Relaxed surfaces of ZnSiAl2N4 (I-42m)

Miller indices refer to the conventional cell with roughly a = 4.4 Å, c = 8.5 Å. A slab's termination, or an adsorbate's site, needn't be the most stable one. Unless it was free, the lattice is the bulk crystal's, which may come from another functional.

A (110) slab (8 Al, 16 N, 4 Si and 4 Zn atoms), relaxed in r2SCAN with the first 16 atoms held:
32
Lattice="5.2699 0 0 -1.5827 5.0266 0 0 0 25.0215" pbc="T T F"
N 2.705 1.881 10.087
Al 2.635 0 10.259
Al -0.791 2.513 10.259
N -0.721 4.395 10.431
Si 0 0 11.818
N -0.042 1.75 11.818
Zn 1.844 2.513 11.818
N 2.006 4.541 11.818
N -0.721 4.395 13.204
Al 2.635 0 13.376
Al -0.791 2.513 13.376
N 2.705 1.881 13.548
Zn 0 0 14.935
N 0.162 2.027 14.935
Si 1.844 2.513 14.935
N 1.802 4.263 14.935
N -0.682 4.366 6.898
Al 2.45 0.079 7.314
N 2.715 1.874 7.302
Al 4.348 2.666 7.314
Zn -1.576 5.022 8.614
N 0.167 2.008 8.688
Si 1.847 2.51 8.669
N 1.822 4.264 8.688
N 2.716 1.873 16.316
Al 2.641 0.01 16.532
Al 4.471 2.504 16.532
N -0.68 4.364 16.712
Si 5.098 0.126 17.78
Zn 1.71 2.612 17.937
N 0.018 1.744 18.021
N 2.03 4.486 18.021

A (102) slab (14 Al, 28 N, 7 Si and 7 Zn atoms), relaxed in r2SCAN:
56
Lattice="4.4081 0 0 0 12.2453 0 0 0 23.2958" pbc="T T F"
N 1.373 6.022 6.916
N 1.002 2.982 6.973
Zn 1.999 1.38 7.143
Al 2.041 4.379 7.213
N 1.249 8.907 7.163
N 1.032 11.958 7.151
Al 2.051 10.527 7.301
Si 2.029 7.45 7.35
Al 0.019 2.819 8.507
Zn 0.026 5.864 8.521
N 3.249 7.511 8.542
N 3.456 10.561 8.485
Si 0.026 12.042 8.526
N 3.432 1.215 8.636
Al 0.007 8.971 8.585
N 3.226 4.285 8.665
N 1.232 2.865 10.028
N 0.982 12.06 10.036
Al 2.22 1.256 10.099
Si 2.225 4.295 10.124
Zn 2.215 10.464 10.137
N 1.247 5.758 10.198
Al 2.229 7.358 10.171
N 1.011 8.807 10.196
Zn 0.027 2.724 11.648
N 3.198 4.345 11.576
N 3.463 7.398 11.576
Si 0.031 8.847 11.648
Al 0.024 11.932 11.645
N 3.198 1.104 11.72
Al 0.024 5.763 11.651
N 3.463 10.296 11.72
N 1.011 8.887 13.1
Al 2.229 10.337 13.125
N 1.247 11.937 13.098
Si 2.225 1.154 13.172
Al 2.22 4.193 13.197
Zn 2.215 7.23 13.159
N 1.232 2.584 13.268
N 0.982 5.634 13.26
N 3.226 1.164 14.631
N 3.432 4.234 14.659
Al 0.007 8.723 14.711
Al 0.019 2.63 14.789
Si 0.026 5.653 14.769
N 3.456 7.133 14.811
N 3.249 10.183 14.753
Zn 0.026 11.83 14.774
Si 2.029 10.245 15.945
Al 2.051 7.167 15.994
Al 2.041 1.07 16.083
N 1.032 5.736 16.144
N 1.249 8.787 16.133
Zn 1.999 4.069 16.152
N 1.002 2.467 16.322
N 1.373 11.672 16.38

A (101) slab (12 Al, 24 N, 6 Si and 6 Zn atoms), relaxed in r2SCAN with the first 18 atoms held:
48
Lattice="5.2699 0 0 -1.5827 8.008 0 0 0 25.679" pbc="T T F"
Zn 3.426 0.849 10.883
Zn 0 4.853 10.883
N 2.565 2.593 11.477
N -0.862 6.597 11.477
Al 0.791 2.062 11.861
Al 2.635 6.066 11.861
N -0.162 3.58 12.461
N 1.682 7.584 12.461
Si 3.426 3.275 12.84
Si 0 7.279 12.84
N 0.721 0.747 13.218
N 2.565 4.751 13.218
Al 4.218 0.484 13.818
Al 0.791 4.489 13.818
N 3.468 2.177 14.202
N 0.042 6.181 14.202
Zn 1.583 1.698 14.796
Zn 3.426 5.702 14.796
Zn 5.058 0 7.268
N 4.44 1.709 7.53
N 0.979 5.776 7.512
Al -0.582 5.255 8.105
Al 2.787 1.385 8.207
N 3.528 6.647 8.549
N 1.685 2.724 8.574
Si 1.781 6.359 8.842
Si 0.046 2.412 8.875
N 4.393 3.861 9.273
N 0.985 7.909 9.29
Al 2.603 3.664 9.879
Al -0.779 7.652 9.925
N 0.032 1.317 10.289
N 1.88 5.347 10.296
N 0.71 3.44 15.369
N 2.582 7.434 15.398
Al 0.801 6.968 15.741
Al 4.241 2.862 15.822
N 3.252 4.406 16.342
N 1.404 0.407 16.452
Si 4.97 0.14 16.836
Si 1.557 4.035 16.796
N 4.085 1.551 17.136
N 0.69 5.589 17.095
Al -1.074 5.448 17.484
Al 2.331 1.613 17.572
N 1.561 3.091 18.146
N 3.475 6.969 18.162
Zn 1.779 6.316 18.431

A (111) slab (14 Al, 28 N, 7 Si and 7 Zn atoms), relaxed in r2SCAN with the first 21 atoms held:
56
Lattice="6.2339 0 0 -3.117 9.0521 0 0 0 23.9758" pbc="T T F"
N 0 0.407 10.219
Al 1.558 1.458 10.422
Al 4.675 1.458 10.422
N -1.731 6.975 10.785
N 1.731 6.975 10.785
Zn 0 7.979 11.153
Si 3.117 7.979 11.153
N 0 4.515 11.36
N 3.117 4.397 11.683
Al -1.558 5.447 11.885
Al 1.558 5.447 11.885
N 1.731 1.913 12.248
N 4.503 1.913 12.248
Zn 0 2.916 12.616
Si 3.117 2.916 12.616
N 3.117 8.505 12.823
N 0 8.386 13.146
Al 1.558 0.385 13.348
Al 4.675 0.385 13.348
N -1.386 5.902 13.712
N 1.386 5.902 13.712
N 0 1.76 6.88
N 3.117 1.568 7.352
Zn 3.117 8.922 7.457
Al 1.506 2.302 7.616
Al 4.728 2.302 7.616
N -1.391 8.154 7.957
N 1.391 8.154 7.957
Si 3.117 0.067 8.226
N 3.117 5.678 8.608
N 0 5.482 8.767
Al -1.523 6.529 8.856
Al 1.523 6.529 8.856
N 1.391 3.004 9.351
N 4.843 3.004 9.351
Si 0 4.032 9.631
Zn 3.117 4.031 9.582
N 3.117 0.555 9.961
Zn 3.117 6.858 13.879
Si 0 6.92 14.058
N 3.117 3.425 14.364
N 0 3.402 14.776
Al 1.603 4.42 14.885
Al 4.631 4.42 14.885
N 1.397 0.882 15.207
N 4.837 0.882 15.207
Si 0 1.794 15.172
Zn 3.117 1.861 15.654
N 0 7.467 15.731
Al -1.401 8.505 16.427
Al 1.401 8.505 16.427
N -1.733 5.047 16.631
N 1.733 5.047 16.631
N 3.117 7.647 16.676
Zn 0 5.756 16.85
Si 3.117 5.939 16.778

A (110) slab (16 Al, 32 N, 8 Si and 8 Zn atoms), relaxed in r2SCAN:
64
Lattice="6.2339 0 0 0 8.4985 0 0 0 26.4079" pbc="T T F"
N 1.717 0.959 7.032
N 4.517 0.959 7.032
Zn 0 0.267 7.072
Si 3.117 0.144 7.21
N 3.117 7.076 7.965
N 0 3.241 8.331
Al 1.547 2.299 8.352
Al 4.687 2.299 8.352
N 0 7.334 8.644
N 3.117 3.231 8.675
Al 1.57 6.38 8.682
Al 4.664 6.38 8.682
N 1.393 1.042 10.037
N 4.841 1.042 10.037
Zn 0 4.173 10.01
Si 0 0.004 10.071
Si 3.117 4.201 10.058
N 1.742 5.306 10.13
N 4.492 5.306 10.13
Zn 3.117 0.138 10.219
N 3.117 3.163 11.481
N 0 7.414 11.451
Al 1.548 2.117 11.609
Al 4.686 2.117 11.609
Al 1.554 6.36 11.679
Al 4.68 6.36 11.679
N 0 3.172 11.815
N 3.117 7.415 11.823
N 1.729 1.056 13.182
N 4.505 1.056 13.182
Si 0 4.239 13.192
Zn 3.117 4.23 13.205
N 1.388 5.305 13.226
N 4.846 5.305 13.226
Zn 0 8.479 13.203
Si 3.117 8.489 13.216
N 0 3.166 14.585
N 3.117 7.421 14.593
Al 1.563 2.11 14.729
Al 4.671 2.11 14.729
Al 1.569 6.367 14.799
Al 4.665 6.367 14.799
N 0 7.412 14.927
N 3.117 3.165 14.957
Zn 0 4.387 16.188
N 1.375 1.057 16.278
N 4.859 1.057 16.278
Si 3.117 4.253 16.337
N 1.724 5.292 16.371
N 4.51 5.292 16.371
Zn 3.117 8.422 16.398
Si 0 8.45 16.35
Al 1.547 2.13 17.725
Al 4.687 2.13 17.725
N 0 7.48 17.733
N 3.117 3.085 17.764
Al 1.57 6.548 18.056
Al 4.664 6.548 18.056
N 3.117 7.49 18.077
N 0 2.826 18.443
Si 0 4.393 19.198
Zn 3.117 4.516 19.335
N 1.4 5.208 19.376
N 4.834 5.208 19.376
